Relaxed structures: amorphous Sn50Si28Ga22 oxide

A learned potential made each cell by melting and quenching, and DFT then relaxed it at 0 K.

A cell of the glass, with its volume free (Ga8O66Si10Sn17), relaxed in r2SCAN+rVV10:
101
Lattice="10.9425 0 0 0 10.9425 0 0 0 10.9425" pbc="T T T"
O 7.9 8.115 0.337
Sn 2.412 3.335 0.428
O 0.885 10.895 0.414
Si 10.617 9.772 0.648
Sn 8.614 6.136 0.684
O 4.681 6.536 0.659
O 9.286 4.1 0.771
Ga 2.622 10.589 1.147
O 5.987 10.296 1.236
O 6.198 1.964 1.307
O 0.387 8.468 1.272
O 0.274 5.831 1.358
O 3.835 0.998 1.463
O 9.334 10.27 1.458
O 3.392 8.882 1.553
O 0.96 2.668 1.679
O 2.799 4.699 1.748
Si 5.381 0.708 1.915
Sn 7.581 9.4 1.957
Ga 4.349 5.544 2.18
Sn 10.735 4.053 2.388
O 5.561 4.258 2.62
O 8.978 6.517 2.574
Sn 0.024 7.263 2.828
O 6.735 7.933 2.953
O 2.142 10.458 3.097
Sn 3.25 8.499 3.441
O 5.602 0.55 3.507
O 9.143 3.764 3.529
O 4.419 6.833 3.549
O 8.046 10.354 3.67
O 1.777 7.304 3.813
O 10.637 0.404 3.943
O 10.254 8.772 3.879
O 0.124 5.47 3.966
Ga 8.66 5.403 4.135
Si 1.278 0.31 4.24
Si 5.76 4.105 4.201
Si 9.538 10.163 4.186
O 6.821 5.338 4.595
Sn 6.095 7.382 4.69
O 1.786 1.734 4.802
O 6.3 2.696 4.779
Si 5.813 1.16 4.999
O 4.406 4.456 5.013
O 4.324 9.051 4.976
Ga 1.447 5.927 5.29
O 8.653 6.912 5.271
O 1.54 10.154 5.487
O 4.372 0.935 5.712
O 9.314 10.142 5.876
O 6.98 0.539 5.984
O 0.262 7.273 5.987
O 6.871 8.874 5.976
O 1.114 4.261 6.292
O 2.853 6.302 6.417
Sn 3.478 10.183 6.382
O 5.427 6.88 6.53
Si 9.686 6.912 6.501
Si 7.766 10.167 6.478
Sn 2.181 2.468 6.59
Sn 4.424 5.03 6.916
Sn 0.419 9.245 6.956
O 9.455 5.448 7.188
O 3.726 3.227 7.456
O 2.291 8.772 7.537
O 9.744 8.177 7.586
O 2.639 0.645 7.654
Sn 6.029 8.345 7.832
O 4.827 9.997 7.857
O 0.002 10.869 7.936
O 0.674 2.473 8.026
O 6.159 4.777 8.149
O 7.666 9.814 8.123
Sn 0.207 4.423 8.159
Ga 2.456 6.987 8.215
O 7.602 7.151 8.384
Ga 7.936 5.252 8.475
O 0.745 6.298 8.471
O 3.706 5.649 8.729
O 9.321 4.023 9.079
Sn 3.934 0.491 9.182
Sn 8.804 8.404 9.413
Sn 0.571 0.988 9.469
O 5.172 7.737 9.505
O 5.56 1.32 9.696
Sn 5.293 5.591 9.943
O 10.214 9.582 10.025
O 2.43 1.731 10.11
O 1.174 4.393 10.123
O 2.252 7.407 10.14
O 7.478 2.81 10.233
O 9.84 6.713 10.168
O 3.331 9.996 10.349
O 9.988 1.822 10.391
Si 9.037 3.1 10.423
O 7.259 5.449 10.387
Ga 0.803 6.284 10.504
Si 5.987 2.486 10.736
O 4.847 3.691 10.68
Ga 3.824 8.146 10.818

A cell of the glass, with its volume free (Ga8O68Si10Sn18), relaxed in r2SCAN+rVV10:
104
Lattice="11.0779 0 0 0 11.0779 0 0 0 11.0779" pbc="T T T"
Ga 0.045 9.197 0.019
O 7.344 9.286 0.073
O 7.069 6.381 0.241
O 10.064 2.353 0.412
Ga 8.974 6.7 0.384
O 10.117 5.234 0.598
Sn 3.217 9.487 0.977
O 9.966 10.402 1.022
O 1.437 10.948 1.214
O 1.199 3.991 1.348
Sn 6.351 4.728 1.279
Sn 1.171 1.948 1.354
Ga 5.676 0.887 1.481
O 3.19 2.524 1.465
O 4.822 10.388 1.635
O 7.557 0.738 1.766
Sn 8.165 9.885 1.785
Si 11.071 4.91 1.94
O 8.799 7.515 2.012
O 0.239 8.816 2.047
Sn 9.067 2.406 2.176
O 4.675 4.962 2.246
Si 0.001 10.559 2.423
O 2.727 8.208 2.482
O 10.821 1.249 2.555
O 7.412 3.572 2.585
O 0.637 6.262 2.575
Si 1.22 7.751 2.82
O 5.24 1.99 2.932
Ga 3.97 3.425 2.944
O 10.161 3.987 2.884
O 7.236 8.987 3.299
Si 8.019 7.568 3.454
O 9.706 10.307 3.521
O 1.18 10.637 3.611
O 6.979 6.302 3.716
O 8.474 1.724 4.003
O 2.733 3.671 4.242
Sn 6.661 2.429 4.276
O 1.001 8.131 4.465
O 9.138 7.435 4.594
O 5.704 4.103 4.706
Si 1.53 9.713 4.834
Si 6.648 5.386 5.04
Sn 9.447 0.385 5.179
O 2.994 10.019 5.326
O 11.011 1.525 5.482
O 5.838 1.253 5.618
Si 2.864 3.628 5.83
O 7.96 4.832 5.814
O 3.55 7.34 6.047
Sn 10.209 8.211 6.002
O 0.418 9.92 6.046
O 5.888 9.112 6.114
O 8.801 9.717 6.246
O 3.493 2.218 6.292
O 5.924 6.248 6.253
O 8.28 1.431 6.468
O 3.679 4.819 6.545
O 1.403 3.676 6.627
Sn 4.01 9.139 6.74
Si 4.779 1.433 6.789
Si 4.373 6.232 6.864
O 9.707 6.53 7.065
Sn 0.351 1.975 7.319
Sn 7.222 9.356 7.473
O 4.381 11.065 7.467
Sn 7.93 5.717 7.628
O 1.709 0.646 7.936
O 10.768 8.546 7.925
Si 8.502 1.173 8.036
Ga 0.969 9.88 7.999
O 10.051 0.8 8.214
O 5.387 1.986 8.242
O 2.605 8.898 8.215
Ga 1.502 4.505 8.36
O 6.454 4.742 8.419
O 4.391 6.676 8.445
O 7.429 0.01 8.531
O 7.483 7.6 8.514
O 10.983 3.491 8.683
O 1.183 6.285 8.654
Ga 10.495 6.913 8.8
O 8.217 2.523 8.93
O 5.61 9.314 8.885
O 3.004 3.798 9.029
O 9.167 5.502 9.31
Sn 5.212 0.131 9.369
Sn 6.334 3.188 9.588
Sn 2.83 7.266 9.657
O 0.49 10.389 9.748
Ga 1.863 0.535 9.836
Sn 9.547 3.7 10.156
Sn 6.224 7.936 10.272
O 3.484 10.871 10.329
O 10.066 7.78 10.445
O 1.606 2.189 10.518
O 5.873 1.409 10.733
O 5.075 4.017 10.901
O 4.355 8.04 10.919
O 1.811 8.483 10.934
Sn 3.017 3.944 11.005
O 2.593 5.836 11.006
O 7.675 3.758 11.071

A cell of the glass, with its volume free (Ga8O68Si10Sn18), relaxed in r2SCAN+rVV10:
104
Lattice="10.9692 0 0 0 10.9692 0 0 0 10.9692" pbc="T T T"
O 2.491 7.299 0.346
O 7.864 10.564 0.268
Si 4.031 7.873 0.397
Ga 4.548 3.022 0.547
O 3.057 1.922 0.893
O 4.959 6.707 1.043
O 9.154 1.813 1.113
O 0.465 4.127 1.115
Sn 7.152 6.197 1.141
O 7.572 8.096 1.198
O 9.992 9.497 1.213
Sn 3.701 0.01 1.336
O 3.573 4.466 1.37
Sn 1.017 8.444 1.411
Si 8.359 9.454 1.38
O 1.582 10.482 1.377
O 3.999 9.032 1.492
Sn 10.692 0.503 1.563
Sn 7.102 1.565 1.648
O 8.927 5.544 1.731
O 5.746 0.01 1.914
Ga 1.984 3.183 1.911
Si 4.535 5.535 2.119
O 0.174 6.846 2.087
O 5.338 2.525 2.262
Sn 9.831 3.468 2.416
O 6.075 5.133 2.452
O 0.462 2.108 2.567
O 8.073 10.208 2.827
Si 9.857 6.351 2.916
O 8.1 2.611 3.164
O 1.911 8.689 3.236
O 3.28 0.391 3.308
O 3.677 6.209 3.321
O 10.684 10.598 3.408
O 2.791 3.294 3.584
O 9.174 7.589 3.711
Ga 6.283 10.177 3.708
O 10 4.948 3.759
Sn 4.426 2.071 3.985
O 5.273 8.684 4.024
Sn 1.584 10.552 4.167
Sn 3.482 8.072 4.307
O 6.259 1.018 4.42
O 1.262 5.439 4.6
Sn 9.322 9.402 4.648
O 4.952 3.978 4.825
Ga 7.833 1.949 4.914
Sn 3.13 4.87 4.906
O 0.014 3.034 5.065
O 7.366 9.45 5.137
O 9.295 0.897 5.392
O 0.14 9.169 5.449
O 2.703 9.542 5.541
O 3.505 1.668 5.64
O 7.917 3.589 5.732
Si 0.561 4.462 5.693
O 0.959 0.642 5.791
O 3.462 6.733 5.781
Si 10.675 1.674 5.907
O 7.099 6.077 6.282
Ga 6.959 7.985 6.292
Sn 6.11 4.045 6.478
O 2.01 4.15 6.568
O 10.509 5.194 6.694
O 8.776 8.354 6.73
Sn 1.274 9.633 7.035
Si 4.189 1.466 7.089
O 5.643 2.2 7.079
Sn 8.672 5.185 7.257
O 5.409 8.153 7.349
O 4.253 10.847 7.305
O 10.482 2.325 7.363
O 4.618 4.975 7.405
Ga 4.139 6.81 7.517
O 0.101 8.094 8.001
O 3.217 2.094 8.218
O 7.363 3.982 8.161
Si 9.42 8.048 8.192
O 2.677 8.682 8.218
O 0.796 0.002 8.415
Sn 3.058 4.027 8.48
O 2.803 6.087 8.62
O 8.933 6.583 8.618
Sn 4.635 9.633 8.731
O 8.618 0.836 9.048
O 6.454 10.298 9.046
Sn 10.327 1.747 9.182
O 8.901 9.165 9.257
Sn 1.472 7.335 9.387
Si 7.936 10.448 9.572
O 1.618 3.715 9.793
Ga 6.488 3.924 9.755
O 9.99 3.597 9.882
O 4.61 3.886 9.86
O 4.684 8.066 9.926
O 0.233 6.009 10.145
Ga 1.595 10.646 10.056
O 3.459 10.648 10.246
Si 0.321 4.433 10.431
O 7.043 5.509 10.359
O 0.832 8.946 10.414
O 0.41 1.018 10.693
O 6.408 2.474 10.963

A cell of the glass, with its volume free (Ga8O68Si10Sn18), relaxed in r2SCAN+rVV10:
104
Lattice="10.98 0 0 0 10.98 0 0 0 10.98" pbc="T T T"
Sn 1.38 7.883 0.013
O 6.62 0.075 0.088
O 2.749 6.408 0.116
O 3.025 1.206 0.181
O 0.959 10.076 0.177
O 8.834 4.703 0.331
O 0.077 2.853 0.523
O 8.211 9.03 0.967
Ga 4.576 2.039 1.113
O 9.654 0.364 1.237
O 2.872 8.868 1.223
Sn 7.876 1.072 1.444
O 4.104 3.776 1.37
Sn 2.337 10.797 1.397
O 9.212 6.794 1.706
O 5.57 9.375 1.652
O 4.98 6.389 1.808
O 0.711 7.383 1.922
Si 0.045 2.916 2.081
O 6.122 1.639 2.195
Si 8.481 8.143 2.304
Si 4.709 4.866 2.402
Sn 4.277 8.069 2.412
O 3.829 0.64 2.465
O 0.62 4.419 2.545
O 1.05 1.765 2.675
O 9.512 2.766 2.764
Ga 10.419 5.893 2.771
O 6.192 4.428 2.89
O 7.306 7.557 3.209
O 1.409 10.324 3.223
O 9.633 8.828 3.29
O 7.596 10.844 3.373
Sn 5.545 10.961 3.369
O 3.573 5.095 3.53
Ga 7.103 5.756 3.709
Sn 0.833 8.347 3.681
O 8.926 5.058 3.782
Si 0.83 0.725 3.939
Ga 1.858 5.124 3.899
O 2.802 7.837 3.892
O 4.948 9.144 4.064
O 10.278 0.605 4.309
Si 9.3 3.513 4.264
O 0.49 6.387 4.274
Sn 8.966 10.144 4.729
O 10.773 3.508 4.938
O 5.109 0.832 5.144
O 5.991 6.121 5.129
O 1.765 1.312 5.163
O 8.226 2.889 5.261
Ga 3.766 8.556 5.371
O 0.139 9.139 5.401
O 2.138 4.473 5.644
O 7.641 9.125 5.991
O 8.669 6.698 6.246
O 2.772 9.91 6.192
Sn 1.036 2.859 6.346
Sn 3.641 0.698 6.382
Sn 6.753 7.357 6.367
O 8.806 0.201 6.455
O 2.683 7.474 6.595
Ga 8.593 2.003 6.801
O 5.054 8.51 6.763
Sn 1.859 5.747 7.135
O 0.268 6.924 7.206
Sn 1.059 8.968 7.206
O 10.492 1.862 7.268
O 2.816 2.313 7.298
Si 9.634 7.104 7.46
Ga 8.37 9.901 7.677
O 9.807 8.735 7.752
O 7.223 1.997 7.948
O 0.817 4.243 7.873
O 1.054 10.812 7.879
O 5.986 6.657 8.19
O 4.408 0.549 8.31
Sn 4.044 7.862 8.385
Si 0.025 0.879 8.523
O 3.283 5.906 8.557
O 9.032 6.353 8.718
O 7.04 9.921 8.9
O 2.066 8.368 8.975
O 9.566 3.365 9.177
O 9.771 0.129 9.27
Sn 6.321 0.984 9.301
O 1.048 1.885 9.326
Sn 3.168 1.958 9.323
O 7.183 4.496 9.33
Si 6.387 5.861 9.571
Sn 0.395 3.885 9.863
O 2.599 3.895 9.98
O 4.725 8.614 10.03
O 5.03 2.295 10.16
Si 8.323 3.677 10.165
Si 3.414 5.318 10.151
O 5.01 5.371 10.261
O 0.272 5.83 10.405
O 7.176 6.999 10.516
O 10.35 8.303 10.499
Sn 9.334 6.532 10.648
O 7.719 2.317 10.812
Sn 6.477 9.025 10.84
Ga 10.088 10.151 10.907

A cell of the glass, with its volume free (Ga8O68Si10Sn18), relaxed in r2SCAN+rVV10:
104
Lattice="11.0039 0 0 0 11.0039 0 0 0 11.0039" pbc="T T T"
O 2.943 2.669 0.018
O 1.742 6.457 0.035
O 8.934 2.906 0.248
Sn 4.455 3.837 0.191
O 6.148 5.264 0.411
O 7.031 0.334 0.511
Sn 2.191 0.976 0.489
Sn 8.028 4.644 0.624
O 0.702 10.362 0.74
O 9.168 6.259 0.867
O 3.885 0.003 1.099
O 9.501 0.648 1.171
Sn 10.706 2.569 1.162
Si 1.714 5.65 1.396
O 3.188 4.964 1.545
O 8.95 9.319 1.513
O 0.506 4.519 1.638
Si 10.446 10.136 1.748
O 4.918 3.069 2.101
O 1.271 1.697 2.261
Sn 9.361 7.482 2.322
O 0.104 8.573 2.285
Sn 7.855 10.966 2.419
O 7.865 4.498 2.624
O 1.468 6.46 2.828
Ga 4.179 10.256 2.758
O 5.878 10.891 2.874
O 7.424 1.842 3.089
O 3.438 8.656 3.076
O 10.188 2.919 3.192
O 10.332 10.82 3.219
Sn 3.859 4.282 3.345
O 7.508 7.431 3.284
Ga 5.511 1.741 3.351
O 4.95 6.014 3.354
Ga 6.772 5.711 3.505
O 3.744 0.823 3.734
Ga 0.286 1.266 3.826
Sn 1.571 8.396 3.76
Sn 0.313 4.843 3.872
O 9.854 6.282 3.907
O 8.045 9.848 4.093
Sn 8.337 3.217 4.284
O 2.132 4.188 4.25
O 4.886 3.079 4.64
Si 7.319 8.517 4.601
O 1.662 10.583 4.597
Ga 4.432 7.368 4.67
O 5.743 8.582 4.848
O 10.956 8.652 4.928
O 7.065 4.71 5.004
Si 2.896 0.576 5.11
O 9.961 4.022 5.348
O 2.691 7.614 5.3
O 10.595 1.2 5.502
O 2.175 1.95 5.596
O 0.705 5.963 5.676
O 7.503 2.205 5.759
O 8.137 7.83 5.84
O 4.494 5.925 5.939
Sn 10.025 7.105 5.913
Sn 10.837 10.329 6.133
O 3.819 10.953 6.23
Sn 5.512 3.997 6.337
Sn 2.558 5.966 6.609
O 3.272 4.055 6.874
O 8.959 10.764 6.908
Si 2.197 2.825 7.004
Si 10.255 3.947 6.971
Ga 8.413 1.516 7.157
O 0.839 3.727 7.18
O 10.263 8.571 7.303
O 9.636 5.511 7.379
O 5.385 2.323 7.488
O 6.687 4.724 7.667
O 1.086 10.543 7.694
O 9.488 2.847 7.797
Sn 3.277 10.992 8.141
O 2.559 1.847 8.192
Sn 8.531 9.234 8.18
O 1.928 6.668 8.312
O 4.016 9.175 8.266
O 6.649 9.668 8.261
O 5.729 7.242 8.525
O 7.512 1.371 8.865
Si 5.927 1.917 8.929
Si 5.431 8.757 8.915
Si 9.273 6.027 8.975
O 8.557 7.445 9.004
Sn 6.026 5.522 9.303
O 4.931 0.676 9.395
O 4.158 4.987 9.623
O 8.174 5.042 9.65
O 10.744 5.838 9.594
Si 1.021 6.868 9.63
Sn 0.454 10.28 9.639
O 9.442 10.515 9.603
O 0.444 8.341 9.818
O 2.384 10.711 9.93
O 6 2.94 10.186
Ga 8.489 0.988 10.502
O 5.46 8.987 10.536
O 0.457 1.666 10.561
Ga 5.356 10.729 10.963

A cell of the glass, with its volume free (Ga8O68Si10Sn18), relaxed in r2SCAN+rVV10:
104
Lattice="10.8836 0 0 0 10.8836 0 0 0 10.8836" pbc="T T T"
O 3.096 6.544 0.018
Sn 4.927 0.968 0.12
O 0.127 5.185 0.078
O 8.009 5.846 0.2
O 0.632 1.885 0.339
Sn 9.752 6.827 0.39
Sn 7.966 1.531 0.461
O 2.568 9.2 0.762
O 3.182 1.465 0.886
O 6.275 2.591 0.863
Si 1.009 9.076 0.902
O 5.691 5.174 1.145
O 9.331 3.053 1.184
O 0.66 7.469 1.22
Sn 1.684 5.651 1.313
O 8.797 8.315 1.264
O 5.084 8.653 1.667
Sn 10.85 0.846 1.89
O 8.836 0.633 2.027
Si 5.933 3.765 1.958
Ga 7.567 5.794 2.041
O 5.321 0.429 2.151
O 9.464 5.735 2.275
O 0.62 9.925 2.264
O 0.987 4.124 2.602
O 3.161 5.627 2.575
Si 5.415 9.763 2.723
O 7.29 4.099 2.783
O 4.695 3.169 2.882
Sn 9.819 3.917 2.995
Ga 8.542 8.511 3.04
O 7.123 7.053 3.29
O 6.948 9.711 3.369
Sn 2.836 3.95 3.521
Ga 4.532 1.331 3.603
O 0.315 1.715 3.669
O 4.189 10.051 3.874
O 9.483 10.006 3.961
O 2.812 1.899 4.106
O 2.071 8.196 4.079
Sn 8.02 0.459 4.187
O 9.812 7.564 4.182
O 8.633 2.353 4.268
O 4.791 7.738 4.327
Si 6.16 6.93 4.649
Si 3.513 8.706 4.623
O 6.043 1.15 4.667
Sn 0.308 9 4.703
Si 1.42 1.284 4.835
O 10.042 4.246 4.913
O 5.698 5.388 4.872
O 1.427 10.595 5.048
O 3.143 4.508 5.319
Si 8.952 3.26 5.659
O 7.131 7.643 5.75
Ga 8.967 7.527 5.86
Si 4.584 4.877 5.997
O 7.942 0.125 6.193
O 3.393 8.865 6.23
O 1.288 1.945 6.311
O 7.681 4.033 6.255
O 1.083 6.673 6.485
O 10.168 8.833 6.531
Sn 5.97 0.474 6.607
O 4.031 0.616 6.776
O 5.029 3.563 6.79
O 9.568 2.38 6.854
O 9.318 6.083 6.866
O 4.35 6.22 6.851
Sn 2.763 7.253 7.343
O 5.715 9.615 7.587
Ga 8.055 4.978 7.774
Ga 8.675 1.078 7.861
Si 0.931 1.53 7.854
O 10.575 0.438 8.013
O 6.787 1.584 8.037
Sn 0.062 5.921 8
O 1.615 9.032 8.09
Sn 3.417 10.118 8.084
Ga 5.603 3.061 8.421
O 7.208 6.607 8.416
Sn 10.585 9.34 8.595
O 2.155 0.813 8.714
O 2.043 5.673 8.661
Sn 6.937 8.582 8.675
O 8.556 9.734 8.711
O 0.908 2.871 8.833
O 9.686 4.587 8.815
O 3.834 8.125 8.787
O 6.994 4.097 9.121
O 4.579 5.054 9.293
O 10.307 7.37 9.318
O 4.367 2.264 9.53
O 9.014 1.875 9.694
Si 3.106 5.277 9.84
O 4.307 10.271 9.931
Sn 6.283 5.741 10.073
Ga 2.433 2.167 10.233
Sn 10.363 3.325 10.247
O 6.004 7.777 10.305
O 0.097 9.702 10.603
O 6.738 0.181 10.68
O 2.507 4.091 10.78
Sn 4.122 8.415 10.795
